Relaxed structures from a DFT study of one W atom on free-standing monolayer h-BN with a 21.8° tilt boundary of pentagons and heptagons, with N-N bonds

They can include metastable forms and reference structures, such as a clean host or a free molecule. Learned potentials proposed many of the starting structures, and made any amorphous part.

A slab (B48N48W), relaxed in r2SCAN+rVV10:
97
Lattice="13.253 0 0 0 19.338 0 0 0 14" pbc="T T F"
W 13.165 0.153 5.068
N 11.659 1.434 5.266
N 0.737 2.03 5.475
B 12.612 2.411 5.712
B 10.411 1.292 5.971
N 11.942 18.274 5.992
N 9.676 0.039 6.213
B 1.772 2.789 6.193
B 10.524 18.21 6.311
B 1.523 18.926 6.284
N 3.214 2.448 6.4
B 12.848 17.27 6.442
N 1.037 17.559 6.397
B 3.69 1.103 6.479
N 12.196 3.47 6.542
N 2.875 19.255 6.53
B 8.266 0.018 6.64
N 9.881 2.483 6.584
N 5.092 0.72 6.665
B 3.796 18.18 6.742
N 7.595 1.353 6.806
B 6.154 1.676 6.82
N 1.358 4.066 6.786
B 1.967 16.536 6.807
N 10.006 16.958 6.827
N 5.153 18.627 6.808
B 8.482 2.539 6.922
B 4.211 3.424 6.855
B 10.801 3.572 6.865
N 12.357 16.031 6.936
N 3.362 16.843 6.885
N 7.668 17.998 6.912
N 5.639 3.061 6.971
B 13.203 4.377 6.979
B 6.231 17.684 7
B 10.925 15.859 7.105
B 8.576 16.832 7.058
N 3.761 4.756 7.232
N 1.467 15.268 7.216
B 6.573 4.116 7.342
B 2.328 5.015 7.284
B 0.046 15.012 7.308
B 4.348 15.883 7.263
N 5.75 16.289 7.265
N 7.991 3.839 7.35
N 8.097 15.501 7.441
N 10.354 4.767 7.506
B 6.682 15.217 7.53
N 12.745 5.581 7.612
B 4.715 5.779 7.645
N 3.852 14.567 7.619
N 10.45 14.583 7.577
B 8.926 4.917 7.655
N 6.118 5.457 7.676
B 2.422 14.292 7.652
B 9.019 14.406 7.703
B 11.33 5.815 7.789
N 12.812 13.75 7.776
N 1.864 6.261 7.859
B 4.799 13.525 7.917
B 11.393 13.504 7.867
N 6.201 13.869 7.85
B 0.446 6.573 7.993
N 4.266 7.109 8.031
N 8.462 6.201 8.095
B 7.045 6.495 8.076
B 7.119 12.804 8.14
N 1.921 13.035 8.125
N 8.538 13.105 8.102
N 10.878 7.111 8.234
B 2.846 7.242 8.238
N 10.924 12.188 8.244
B 0.494 12.731 8.163
B 5.18 8.232 8.316
N 4.318 12.192 8.251
B 9.446 7.221 8.407
N 6.581 7.848 8.394
N 13.223 7.879 8.445
B 11.804 8.245 8.439
B 5.216 11.045 8.401
N 6.623 11.446 8.419
B 9.495 12.066 8.404
N 4.652 9.638 8.513
B 11.829 11.041 8.466
N 13.249 11.409 8.532
B 2.896 12.036 8.455
N 11.26 9.644 8.599
N 2.385 8.444 8.813
B 0.985 8.804 8.819
B 7.574 8.811 8.754
B 3.221 9.624 8.796
B 9.814 9.641 8.805
B 7.6 10.476 8.755
N 8.996 10.825 8.843
N 8.97 8.466 8.852
B 1 10.46 8.881
N 2.405 10.806 8.932

A slab (B48N48W), relaxed in r2SCAN+rVV10:
97
Lattice="13.253 0 0 0 19.338 0 0 0 14" pbc="T T F"
N 2.925 19.323 5.407
N 9.546 19.324 5.396
B 10.409 1.091 5.535
B 3.787 18.214 5.523
B 10.409 18.214 5.519
N 5.159 0.698 5.602
N 11.784 0.694 5.571
B 3.786 1.09 5.558
N 5.159 18.607 5.579
N 11.782 18.605 5.567
N 3.293 16.923 5.74
N 9.919 16.925 5.745
B 1.532 19.318 5.672
B 8.153 19.321 5.67
N 0.965 1.339 5.849
N 7.585 1.342 5.847
B 6.175 1.663 5.847
N 3.295 2.376 5.809
N 9.918 2.377 5.792
B 6.176 17.636 5.804
B 12.802 17.637 5.799
N 0.959 17.958 5.811
N 7.585 17.959 5.816
B 12.802 1.647 5.884
B 1.868 16.796 5.893
B 8.494 16.797 5.899
B 1.871 2.5 5.96
B 8.492 2.501 5.954
B 4.268 15.913 6.016
B 10.894 15.914 6.02
N 5.681 16.259 5.987
N 12.307 16.261 5.989
N 5.681 3.036 6.063
N 12.305 3.036 6.075
B 4.269 3.382 6.099
B 10.886 3.383 6.102
B 6.612 15.185 6.233
B 13.239 15.186 6.233
N 1.398 15.461 6.172
N 8.024 15.462 6.176
N 1.399 3.832 6.261
N 8.024 3.831 6.26
B 6.612 4.108 6.32
B 13.242 4.112 6.329
N 3.787 14.597 6.337
N 10.414 14.598 6.343
N 3.787 4.695 6.435
N 10.412 4.696 6.435
B 2.351 14.395 6.41
B 8.978 14.396 6.414
B 2.353 4.898 6.506
B 8.975 4.898 6.505
N 6.143 13.844 6.524
N 12.77 13.845 6.525
N 6.144 5.448 6.616
N 12.77 5.45 6.617
B 4.738 13.534 6.587
B 11.364 13.535 6.59
B 4.738 5.76 6.676
B 11.363 5.76 6.678
B 0.451 12.792 6.816
B 7.077 12.791 6.817
N 1.872 13.088 6.766
N 8.498 13.088 6.768
N 1.872 6.205 6.859
N 8.498 6.206 6.858
B 0.451 6.506 6.9
B 7.077 6.504 6.898
N 4.274 12.197 6.896
N 10.901 12.198 6.899
N 4.274 7.099 6.968
N 10.9 7.099 6.969
B 2.847 7.232 7.135
B 9.472 7.232 7.135
B 5.184 8.245 7.138
B 11.81 8.245 7.139
B 5.184 11.057 7.096
B 11.81 11.058 7.098
N 6.593 11.442 7.124
N 13.22 11.442 7.125
B 2.846 12.068 7.062
B 9.473 12.068 7.064
N 6.593 7.859 7.179
N 13.22 7.86 7.18
N 4.635 9.652 7.25
N 11.261 9.652 7.251
B 0.964 8.826 7.489
B 7.589 8.825 7.488
B 3.194 9.655 7.478
B 9.82 9.655 7.479
B 0.963 10.485 7.461
B 7.589 10.485 7.46
N 2.362 10.831 7.514
N 8.988 10.831 7.514
N 2.362 8.48 7.556
N 8.988 8.48 7.556
W 12.389 1.898 8.604

A slab (B48N48W), relaxed in r2SCAN+rVV10:
97
Lattice="13.253 0 0 0 19.338 0 0 0 14" pbc="T T F"
B 12.671 17.221 5.363
N 12.185 15.874 5.507
N 11.817 18.366 5.593
N 0.766 17.594 5.732
B 13.196 14.918 5.94
B 10.784 15.756 5.896
N 1.376 15.25 5.98
B 1.808 16.641 5.992
N 9.863 16.912 5.956
B 10.45 18.218 6.04
N 3.208 16.964 6.292
B 2.338 14.271 6.424
N 10.343 14.492 6.407
B 4.222 15.938 6.419
B 8.472 16.814 6.358
N 12.734 13.66 6.472
N 3.768 14.562 6.515
N 5.641 16.3 6.521
N 7.991 15.468 6.561
B 6.146 17.692 6.606
N 7.592 18.002 6.58
B 3.664 18.271 6.646
B 11.32 13.439 6.698
B 8.931 14.367 6.701
B 6.578 15.208 6.666
N 5.079 18.646 6.729
N 9.723 19.296 6.7
B 8.263 19.325 6.809
N 1.861 12.994 6.877
B 4.72 13.533 6.894
N 6.12 13.86 6.924
B 0.436 12.703 6.974
N 2.846 0.041 7.055
N 5.14 0.699 7.093
N 7.656 1.32 7.168
N 8.472 13.1 7.181
W 12.935 18.396 7.24
B 1.466 0.269 7.343
B 10.557 0.974 7.315
B 3.778 1.095 7.309
B 6.219 1.64 7.265
N 4.271 12.209 7.273
N 10.877 12.193 7.285
B 7.054 12.827 7.288
B 2.841 12.077 7.397
B 8.568 2.464 7.451
B 9.458 12.112 7.546
N 10.003 2.275 7.577
N 5.743 3.03 7.566
N 13.215 11.458 7.576
N 11.939 0.699 7.691
N 3.357 2.381 7.702
N 8.089 3.83 7.659
B 6.674 4.124 7.702
B 5.182 11.125 7.688
B 11.8 11.098 7.652
N 6.585 11.513 7.721
N 1.027 1.558 7.788
B 4.344 3.403 7.758
B 12.848 1.798 7.858
B 1.957 2.634 7.871
B 10.922 3.369 7.855
B 9.014 4.929 7.886
N 6.193 5.495 7.898
N 12.346 3.127 7.974
N 3.85 4.749 7.99
N 10.444 4.721 7.956
B 4.793 5.833 8.019
N 4.647 9.759 8.05
N 1.461 3.95 8.073
B 0.039 4.207 8.083
B 2.421 5.006 8.121
B 11.392 5.822 8.095
N 8.531 6.275 8.071
B 7.114 6.582 8.056
B 5.212 8.353 8.133
N 11.263 9.749 8.061
B 0.968 10.605 8.117
N 2.364 10.955 8.085
N 12.806 5.551 8.161
N 4.312 7.199 8.176
N 10.925 7.188 8.155
N 6.621 7.962 8.178
B 11.83 8.351 8.187
B 7.587 10.604 8.169
N 8.987 10.952 8.18
N 1.92 6.335 8.296
B 0.49 6.629 8.289
B 9.493 7.334 8.255
N 13.243 7.998 8.348
B 3.211 9.807 8.298
B 9.823 9.781 8.289
B 2.893 7.38 8.39
B 7.605 8.959 8.388
N 9 8.623 8.514
B 0.99 8.996 8.5
N 2.396 8.672 8.637

A slab (B48N48W), relaxed in r2SCAN+rVV10:
97
Lattice="13.253 0 0 0 19.338 0 0 0 14" pbc="T T F"
B 1.001 10.446 5.127
N 2.407 10.791 5.068
N 2.385 8.434 5.241
N 8.971 8.455 5.195
B 0.986 8.793 5.226
B 3.222 9.612 5.233
B 9.815 9.63 5.222
N 8.996 10.814 5.164
B 7.575 8.801 5.287
B 7.6 10.466 5.26
N 11.261 9.636 5.427
N 4.652 9.63 5.516
B 11.83 11.035 5.532
N 13.249 11.403 5.453
B 2.897 12.03 5.521
N 13.223 7.874 5.616
B 11.805 8.24 5.612
B 5.217 11.039 5.603
N 6.624 11.439 5.583
B 9.495 12.06 5.586
B 9.447 7.217 5.657
N 6.581 7.843 5.66
B 5.181 8.228 5.734
N 4.318 12.188 5.73
N 10.925 12.184 5.739
N 10.879 7.109 5.832
B 2.847 7.239 5.83
B 0.495 12.731 5.799
B 7.119 12.8 5.846
N 1.922 13.036 5.83
N 8.538 13.102 5.878
N 8.464 6.201 5.978
B 7.046 6.494 5.991
N 4.267 7.108 6.035
B 0.447 6.573 6.084
B 4.8 13.526 6.051
B 11.394 13.505 6.097
N 6.202 13.868 6.125
N 1.864 6.262 6.22
N 12.813 13.754 6.174
B 11.331 5.817 6.289
B 2.423 14.297 6.294
B 9.019 14.406 6.269
N 3.852 14.571 6.332
B 8.928 4.918 6.421
N 6.119 5.458 6.395
B 4.716 5.78 6.427
N 10.45 14.585 6.386
B 6.682 15.218 6.443
N 12.746 5.584 6.471
N 8.097 15.5 6.534
N 10.355 4.77 6.575
B 0.046 15.018 6.635
N 7.992 3.84 6.719
B 6.575 4.117 6.726
N 1.467 15.275 6.725
B 4.348 15.887 6.691
N 5.751 16.291 6.703
N 3.762 4.757 6.842
B 2.329 5.016 6.793
B 10.925 15.861 6.855
B 8.576 16.83 6.923
N 12.358 16.035 7.011
B 6.232 17.683 6.985
B 8.484 2.537 7.134
N 5.641 3.06 7.087
B 13.203 4.378 7.102
B 1.966 16.54 7.138
N 3.361 16.848 7.062
N 10.007 16.957 7.146
N 7.668 17.995 7.083
N 7.597 1.349 7.23
B 6.156 1.673 7.219
B 4.213 3.422 7.207
B 10.801 3.572 7.211
B 3.795 18.181 7.228
N 5.154 18.625 7.181
N 1.359 4.064 7.289
B 8.266 0.012 7.375
N 5.094 0.716 7.353
B 3.692 1.097 7.54
N 9.882 2.479 7.477
N 12.196 3.47 7.537
B 12.85 17.269 7.515
N 2.875 19.253 7.455
N 3.216 2.441 7.649
N 1.037 17.56 7.557
B 10.526 18.202 7.676
B 1.523 18.923 7.694
N 9.677 0.027 7.801
B 1.775 2.779 7.863
N 11.945 18.265 7.985
B 10.413 1.276 8.066
B 12.615 2.395 8.345
N 0.74 2.009 8.57
N 11.662 1.407 8.771
W 13.171 0.123 8.932

A slab (B48N48W, net moment 2 μB), relaxed in r2SCAN+rVV10:
97
Lattice="13.253 0 0 0 19.338 0 0 0 14" pbc="T T F"
N 2.926 19.331 5.504
N 9.546 19.332 5.523
B 3.788 1.101 5.64
B 10.409 1.1 5.649
B 3.788 18.224 5.647
N 5.159 0.709 5.697
N 11.783 0.708 5.685
B 10.409 18.225 5.651
N 5.16 18.617 5.7
N 11.784 18.617 5.689
B 1.537 19.323 5.799
B 8.153 19.332 5.791
N 0.958 1.36 5.934
N 7.585 1.355 5.949
B 6.176 1.677 5.936
B 12.792 1.68 5.931
N 3.296 2.392 5.871
N 9.919 2.388 5.89
N 3.294 16.936 5.885
N 9.919 16.937 5.889
B 6.176 17.649 5.94
B 12.799 17.645 5.923
N 0.957 17.961 5.925
N 7.585 17.971 5.95
B 1.874 2.526 6.032
B 8.494 2.515 6.044
B 1.87 16.803 6.029
B 8.494 16.811 6.044
N 5.682 3.053 6.134
N 12.306 3.055 6.129
N 5.681 16.274 6.139
N 12.306 16.271 6.126
B 4.27 3.4 6.162
B 10.892 3.399 6.168
B 4.269 15.928 6.17
B 10.894 15.926 6.165
N 8.024 3.848 6.332
N 1.398 3.854 6.316
N 1.398 15.473 6.317
N 8.024 15.477 6.331
B 6.613 4.125 6.388
B 13.238 4.129 6.379
B 6.612 15.201 6.389
B 13.239 15.198 6.377
N 3.788 4.714 6.492
N 10.413 4.713 6.497
N 3.787 14.613 6.496
N 10.413 14.612 6.495
B 2.353 4.919 6.562
B 8.977 4.915 6.571
B 2.352 14.408 6.563
B 8.978 14.411 6.569
N 6.144 5.466 6.681
N 12.77 5.467 6.676
B 4.739 5.777 6.742
B 11.364 5.777 6.741
B 4.738 13.549 6.743
B 11.364 13.548 6.739
N 6.144 13.861 6.682
N 12.77 13.859 6.674
N 1.873 6.224 6.92
N 8.499 6.222 6.925
N 1.872 13.102 6.919
N 8.499 13.104 6.924
B 0.451 6.521 6.965
B 7.077 6.52 6.97
N 4.274 7.114 7.044
N 10.901 7.114 7.044
N 4.274 12.211 7.044
N 10.901 12.211 7.042
B 0.451 12.805 6.964
B 7.078 12.806 6.97
B 2.847 7.246 7.21
B 9.473 7.245 7.212
B 5.184 8.257 7.231
B 11.81 8.257 7.229
B 5.184 11.069 7.231
B 11.81 11.069 7.228
B 2.847 12.08 7.209
B 9.473 12.08 7.21
N 6.594 7.872 7.266
N 13.22 7.872 7.263
N 6.594 11.454 7.265
N 13.22 11.454 7.262
N 4.635 9.663 7.365
N 11.261 9.663 7.363
N 8.989 8.487 7.65
B 0.964 8.833 7.588
B 7.59 8.833 7.589
B 3.194 9.663 7.593
B 9.82 9.663 7.592
B 0.964 10.493 7.588
B 7.59 10.493 7.589
N 2.362 10.839 7.649
N 8.989 10.839 7.649
N 2.362 8.487 7.65
W 1.154 0.617 8.496

A slab (B48N48W, net moment 4 μB), relaxed in r2SCAN+rVV10:
97
Lattice="13.253 0 0 0 19.338 0 0 0 14" pbc="T T F"
N 2.928 0.041 5.426
N 9.55 0.041 5.415
B 10.412 18.271 5.529
N 5.163 0.753 5.616
N 11.786 0.755 5.601
B 3.79 1.147 5.569
B 10.412 1.147 5.562
B 3.79 18.271 5.55
N 5.162 18.663 5.605
N 11.787 18.667 5.574
B 1.535 0.041 5.691
B 8.157 0.039 5.689
N 3.297 2.432 5.815
N 9.922 2.432 5.815
N 3.298 16.979 5.773
N 9.922 16.979 5.762
B 6.179 17.693 5.833
N 0.969 18.017 5.84
N 7.589 18.014 5.839
N 0.962 1.398 5.858
N 7.589 1.397 5.863
B 6.179 1.72 5.858
B 12.805 1.72 5.851
B 1.875 16.854 5.928
B 8.496 16.854 5.925
B 12.806 17.709 5.87
B 1.871 2.558 5.965
B 8.497 2.557 5.967
N 5.685 16.316 6.025
N 12.309 16.317 6.039
N 5.685 3.093 6.066
N 12.311 3.093 6.064
B 4.272 3.439 6.101
B 10.898 3.438 6.101
B 4.273 15.97 6.054
B 10.89 15.97 6.061
N 1.403 15.519 6.213
N 8.028 15.52 6.216
N 1.401 3.889 6.26
N 8.028 3.889 6.261
B 6.616 4.166 6.318
B 13.242 4.165 6.317
B 6.616 15.243 6.275
B 13.246 15.239 6.284
N 3.791 4.753 6.433
N 10.417 4.752 6.433
N 3.791 14.654 6.38
N 10.415 14.654 6.384
B 2.355 4.955 6.502
B 8.981 4.955 6.502
B 2.356 14.452 6.453
B 8.979 14.453 6.456
N 6.147 5.506 6.611
N 12.774 5.506 6.611
B 4.742 13.592 6.63
B 11.367 13.591 6.634
N 6.147 13.903 6.568
N 12.773 13.901 6.57
B 4.742 5.817 6.673
B 11.368 5.817 6.673
N 1.876 13.146 6.812
N 8.501 13.146 6.813
N 1.876 6.263 6.852
N 8.502 6.264 6.851
B 0.454 6.561 6.894
B 7.081 6.562 6.894
N 4.278 12.255 6.936
N 10.904 12.255 6.94
B 0.455 12.847 6.86
B 7.08 12.849 6.86
N 4.278 7.157 6.967
N 10.904 7.156 6.967
B 2.85 7.288 7.133
B 9.477 7.288 7.132
B 5.187 8.3 7.145
B 11.814 8.3 7.145
B 5.187 11.113 7.129
B 11.814 11.113 7.13
B 2.85 12.124 7.103
B 9.476 12.125 7.105
N 6.597 7.915 7.181
N 13.223 7.915 7.182
N 6.597 11.498 7.161
N 13.223 11.498 7.161
N 4.638 9.708 7.27
N 11.265 9.708 7.271
B 0.967 8.878 7.499
B 7.593 8.879 7.499
B 3.197 9.708 7.498
B 9.824 9.709 7.498
B 0.967 10.538 7.489
B 7.593 10.538 7.489
N 2.365 10.885 7.547
N 8.992 10.885 7.548
N 2.365 8.533 7.563
N 8.992 8.533 7.562
W 12.402 17.435 8.585

A slab (B48N48W, net moment 2 μB), relaxed in r2SCAN+rVV10:
97
Lattice="13.253 0 0 0 19.338 0 0 0 14" pbc="T T F"
B 12.664 2.071 5.428
N 12.176 3.423 5.506
N 11.81 0.936 5.694
N 0.754 1.712 5.825
B 10.773 3.556 5.881
B 13.185 4.396 5.904
N 9.852 2.404 5.978
B 1.795 2.676 6.038
N 1.364 4.065 5.959
B 10.44 1.103 6.121
N 10.331 4.838 6.346
N 3.192 2.364 6.35
B 8.459 2.514 6.369
B 4.208 3.392 6.422
B 2.327 5.06 6.364
N 12.723 5.672 6.393
N 5.627 3.033 6.527
N 7.978 3.866 6.525
N 3.756 4.771 6.466
N 7.578 1.334 6.63
B 6.566 4.128 6.629
B 8.918 4.97 6.633
B 11.308 5.897 6.615
B 6.131 1.645 6.657
N 9.711 0.049 6.812
N 5.063 0.698 6.829
B 3.647 1.072 6.755
B 4.709 5.809 6.819
N 1.849 6.351 6.774
B 8.249 0.02 6.898
N 6.108 5.482 6.852
B 0.423 6.641 6.872
N 8.459 6.247 7.083
B 7.042 6.521 7.195
N 4.26 7.14 7.174
N 10.865 7.153 7.184
N 5.125 18.656 7.227
N 2.832 19.319 7.216
W 12.916 0.956 7.349
B 2.829 7.274 7.283
N 7.641 18.031 7.268
B 9.446 7.236 7.44
B 6.205 17.714 7.379
B 10.542 18.381 7.447
N 13.202 7.892 7.461
B 3.766 18.267 7.477
B 1.452 19.091 7.506
N 6.573 7.837 7.622
B 5.169 8.224 7.595
B 11.788 8.249 7.552
B 8.555 16.89 7.553
N 8.075 15.523 7.738
N 5.729 16.326 7.678
N 9.988 17.08 7.702
B 6.66 15.23 7.779
N 11.921 18.661 7.838
N 6.179 13.857 7.942
B 9.001 14.422 7.942
B 4.331 15.956 7.89
N 3.347 16.984 7.884
N 2.35 8.401 7.956
B 0.954 8.746 7.999
N 4.635 9.588 7.97
N 11.253 9.597 7.979
N 10.431 14.631 8.03
B 10.908 15.985 7.972
B 12.832 17.564 8.022
N 1.014 17.808 7.974
N 8.975 8.396 8.069
B 7.575 8.743 8.069
B 5.199 10.994 8.093
B 11.818 10.995 8.144
N 6.607 11.384 8.143
N 10.914 12.16 8.146
B 7.101 12.765 8.062
N 8.519 13.072 8.084
B 4.779 13.518 8.065
B 11.38 13.528 8.141
N 3.837 14.605 8.087
N 12.331 16.231 8.119
B 1.945 16.729 8.05
B 3.197 9.54 8.203
B 9.812 9.563 8.201
B 9.482 12.011 8.234
N 4.299 12.147 8.175
N 12.793 13.801 8.231
B 2.407 14.348 8.218
B 0.025 15.149 8.206
N 1.448 15.408 8.219
B 7.593 10.382 8.318
N 13.23 11.347 8.316
B 0.477 12.719 8.316
N 1.906 13.013 8.336
B 0.976 10.345 8.424
N 8.988 10.715 8.448
B 2.879 11.963 8.382
N 2.381 10.664 8.572

A slab (B48N48W, net moment 2 μB), relaxed in r2SCAN+rVV10:
97
Lattice="13.253 0 0 0 19.338 0 0 0 14" pbc="T T F"
W 12.325 0.016 4.823
N 11.797 1.31 6.18
N 11.797 18.046 6.167
N 9.644 0.007 6.662
B 10.452 1.223 6.712
B 10.452 18.129 6.699
N 2.911 0.006 6.909
B 1.48 0.006 7.026
B 12.778 1.901 7.039
B 12.778 17.448 7.022
B 8.255 0.006 7.14
N 5.166 0.72 7.131
B 3.785 1.111 7.069
N 0.915 17.941 7.149
B 3.785 18.239 7.062
N 5.166 18.629 7.129
N 0.916 1.408 7.161
N 3.296 2.4 7.323
N 3.296 16.948 7.308
N 7.633 1.338 7.392
B 6.207 1.661 7.401
N 9.95 2.354 7.427
B 1.862 2.533 7.439
B 1.862 16.814 7.423
N 9.949 16.992 7.404
B 6.207 17.687 7.391
N 7.633 18.01 7.382
B 8.53 2.486 7.606
B 4.284 15.959 7.648
N 5.704 16.313 7.633
B 8.53 16.861 7.586
N 5.704 3.034 7.65
N 12.317 3.102 7.72
B 4.284 3.388 7.666
N 12.317 16.243 7.694
B 10.899 3.386 7.779
N 1.411 3.851 7.846
N 1.411 15.495 7.826
B 10.899 15.959 7.752
B 6.634 15.251 7.945
N 8.048 15.539 7.944
N 8.048 3.806 7.968
B 0.005 4.136 8.014
B 6.634 4.095 7.966
N 3.806 4.7 8.026
N 3.806 14.646 8.008
B 0.005 15.209 7.99
B 2.37 4.907 8.116
B 2.37 14.44 8.098
N 10.422 4.677 8.197
B 8.988 4.88 8.239
N 6.164 13.904 8.235
B 8.988 14.465 8.213
N 10.422 14.667 8.168
N 6.164 5.442 8.253
B 4.758 5.763 8.285
B 4.758 13.584 8.269
N 12.788 5.454 8.374
B 11.377 5.749 8.434
B 11.377 13.596 8.41
N 12.787 13.891 8.351
N 1.893 6.211 8.505
B 7.091 12.844 8.533
N 1.893 13.136 8.49
N 8.511 13.148 8.538
N 8.511 6.198 8.56
B 0.472 6.516 8.597
B 7.091 6.503 8.55
N 4.294 7.109 8.571
N 4.294 12.239 8.56
B 0.471 12.831 8.582
N 10.916 7.099 8.698
B 2.869 7.244 8.75
B 5.202 8.258 8.745
B 5.201 11.09 8.738
B 2.869 12.105 8.739
N 10.915 12.247 8.68
B 9.483 7.235 8.82
N 6.608 7.868 8.795
B 11.825 8.255 8.845
B 11.825 11.093 8.836
N 6.608 11.48 8.784
B 9.483 12.113 8.803
N 13.239 7.874 8.867
N 4.658 9.675 8.86
N 11.277 9.674 8.949
N 13.239 11.474 8.858
B 0.99 8.845 9.134
B 7.598 8.844 9.092
B 3.219 9.675 9.091
B 9.83 9.675 9.133
B 0.99 10.505 9.13
B 7.598 10.506 9.087
N 2.389 8.498 9.161
N 8.994 8.5 9.177
N 8.995 10.85 9.169
N 2.389 10.852 9.157

A slab (B48N48W, net moment 2 μB), relaxed in r2SCAN+rVV10:
97
Lattice="13.253 0 0 0 19.338 0 0 0 14" pbc="T T F"
W 11.732 1.009 4.835
B 10.4 1.166 6.643
N 11.861 0.706 6.905
N 9.552 19.336 6.879
N 2.94 0.002 7.036
N 5.175 0.715 7.231
B 3.805 1.105 7.194
N 9.933 2.403 7.239
B 3.807 18.231 7.151
B 10.407 18.284 7.248
N 5.179 18.625 7.2
N 11.8 18.642 7.249
B 1.55 -0.002 7.305
B 8.185 0.014 7.255
N 7.605 1.371 7.393
B 6.2 1.683 7.438
B 12.835 1.706 7.376
N 3.312 16.944 7.395
N 0.974 1.359 7.487
N 3.312 2.387 7.453
B 8.527 2.521 7.487
B 6.199 17.673 7.492
B 12.821 17.674 7.51
N 0.978 17.983 7.463
N 7.604 18.006 7.542
B 1.891 2.518 7.595
N 12.326 3.056 7.579
B 10.892 3.388 7.602
B 1.889 16.822 7.567
N 5.7 3.054 7.662
B 4.291 3.398 7.716
B 4.29 15.945 7.709
N 5.702 16.296 7.701
B 8.51 16.864 7.721
N 9.938 17.023 7.653
N 8.049 3.843 7.848
N 12.325 16.321 7.799
N 1.414 3.849 7.863
B 0.003 4.129 7.884
B 6.638 4.121 7.914
N 1.417 15.5 7.892
B 10.909 15.997 7.887
N 3.806 4.712 8.04
N 10.432 4.697 8.005
N 3.807 14.633 8.05
B 0.005 15.237 8.004
B 6.633 15.232 7.988
N 8.043 15.523 7.987
B 2.371 4.916 8.103
B 8.997 4.908 8.083
B 2.371 14.431 8.125
N 6.165 5.463 8.209
N 12.787 5.464 8.185
B 11.379 5.767 8.249
B 8.996 14.458 8.228
N 10.432 14.67 8.183
B 4.761 5.776 8.272
B 4.759 13.57 8.3
N 6.164 13.886 8.262
N 12.788 13.897 8.296
N 1.889 6.225 8.439
N 8.519 6.22 8.435
B 11.382 13.591 8.372
B 0.467 6.521 8.476
B 7.099 6.52 8.482
N 10.92 7.111 8.547
B 0.469 12.83 8.536
B 7.097 12.83 8.547
N 1.891 13.124 8.479
N 8.518 13.136 8.532
N 4.294 7.117 8.562
N 4.294 12.228 8.585
N 10.92 12.241 8.626
B 2.866 7.25 8.718
B 9.492 7.246 8.707
B 5.204 8.262 8.741
B 11.827 8.259 8.732
B 2.866 12.095 8.745
N 6.613 7.875 8.767
N 13.237 7.875 8.765
B 5.204 11.082 8.761
B 11.828 11.087 8.769
N 6.613 11.47 8.807
N 13.238 11.471 8.799
B 9.491 12.103 8.782
N 4.655 9.672 8.876
N 11.281 9.672 8.872
N 2.38 8.496 9.14
N 9.008 8.494 9.13
B 0.981 8.84 9.08
B 7.61 8.839 9.079
B 3.213 9.671 9.094
B 9.839 9.67 9.09
B 0.982 10.5 9.093
B 7.609 10.499 9.101
N 2.38 10.845 9.157
N 9.007 10.844 9.165

A slab (B48N48W, net moment 2 μB), relaxed in r2SCAN+rVV10:
97
Lattice="13.253 0 0 0 19.338 0 0 0 14" pbc="T T F"
N 2.368 8.511 5.086
N 8.985 8.513 5.084
B 0.97 8.856 5.131
B 3.199 9.686 5.139
B 9.818 9.687 5.14
B 0.969 10.515 5.115
N 2.368 10.861 5.061
N 8.984 10.863 5.101
B 7.587 8.857 5.158
B 7.587 10.517 5.169
N 11.263 9.687 5.344
N 13.223 7.892 5.436
N 4.638 9.688 5.375
N 13.222 11.482 5.412
B 2.851 7.265 5.52
B 9.472 7.259 5.483
N 6.593 7.89 5.47
B 5.184 8.275 5.51
B 11.812 8.274 5.463
B 5.184 11.098 5.502
B 11.812 11.096 5.465
N 6.593 11.483 5.484
B 2.851 12.112 5.475
B 9.471 12.109 5.52
N 10.902 7.127 5.627
B 0.456 6.537 5.719
B 7.076 6.532 5.744
N 4.277 7.132 5.694
N 4.276 12.248 5.658
N 10.902 12.244 5.656
B 0.454 12.838 5.68
N 1.875 13.142 5.724
N 1.876 6.241 5.787
N 8.498 6.231 5.757
B 7.076 12.837 5.772
N 8.499 13.135 5.814
B 11.367 5.781 5.897
B 11.365 13.585 5.932
N 6.145 5.477 6.041
N 12.773 5.475 5.967
B 4.738 5.788 5.994
B 4.739 13.59 5.958
N 6.145 13.897 6.049
N 12.771 13.897 5.951
N 10.414 4.708 6.109
B 8.976 4.914 6.075
B 2.356 14.451 6.068
N 3.79 4.726 6.246
B 2.356 4.933 6.152
B 8.975 14.441 6.17
N 10.413 14.649 6.209
N 3.787 14.66 6.175
B 13.245 15.233 6.224
N 8.024 3.848 6.331
B 6.609 4.132 6.327
B 13.248 4.137 6.261
N 1.4 15.52 6.278
B 10.897 3.39 6.41
N 1.404 3.869 6.376
B 6.612 15.236 6.359
N 8.03 15.509 6.435
N 12.308 3.06 6.464
B 4.262 15.971 6.549
N 12.3 16.3 6.487
B 8.49 2.512 6.605
N 5.682 3.067 6.62
B 4.264 3.411 6.614
B 10.893 15.954 6.553
N 5.679 16.306 6.611
B 1.877 16.838 6.629
B 12.832 1.717 6.744
N 9.922 2.371 6.681
B 1.872 2.545 6.737
B 12.824 17.634 6.721
N 0.955 17.982 6.743
N 7.584 1.358 6.772
B 6.165 1.687 6.825
B 8.497 16.835 6.761
B 6.164 17.681 6.839
N 0.964 1.415 6.85
N 3.287 16.972 6.857
N 9.937 16.959 6.947
N 7.589 17.991 6.854
B 8.157 0.01 6.986
N 11.789 0.735 6.953
B 10.413 1.107 7.007
N 3.294 2.419 6.958
N 5.152 0.733 7.115
N 5.148 18.644 7.08
B 3.767 1.12 7.24
B 3.762 18.263 7.186
B 1.448 0.031 7.349
N 9.561 0.012 7.282
B 10.413 18.236 7.25
N 11.852 18.647 7.251
N 2.917 0.015 7.462
W 13.202 18.64 8.939
